Relaxed crystal structures

NiGeO2 (P21), relaxed in r2SCAN+U:
{"group": "P2_1", "cell": {"a": 4.952, "b": 8.086, "c": 5.95, "beta": 90.4}, "sites": [["Ni", "2a", 0.1463, 0, 0.2224], ["Ni", "2a", 0.2595, 0.0116, 0.7079], ["Ge", "2a", 0.2504, 0.6269, 0.9581], ["Ge", "2a", 0.3398, 0.6327, 0.46], ["O", "2a", 0.0457, 0.5065, 0.4954], ["O", "2a", 0.2169, 0.7578, 0.2141], ["O", "2a", 0.3108, 0.7673, 0.71], ["O", "2a", 0.408, 0.0615, 0.9996]]}

NiAlTeO6 (P1), relaxed in r2SCAN+U:
{"group": "P1", "cell": {"a": 5.201, "b": 5.443, "c": 5.323, "alpha": 54.47, "beta": 55.9, "gamma": 56.31}, "sites": [["Ni", "1a", 0.648, 0.648, 0.648], ["Al", "1a", 0.8345, 0.845, 0.8501], ["Te", "1a", 0.1462, 0.1606, 0.158], ["O", "1a", 0.5648, 0.9064, 0.2448], ["O", "1a", 0.9294, 0.2236, 0.5613], ["O", "1a", 0.2352, 0.5615, 0.9203], ["O", "1a", 0.4238, 0.0408, 0.7962], ["O", "1a", 0.0109, 0.7862, 0.4522], ["O", "1a", 0.7593, 0.4499, 0.036]]}
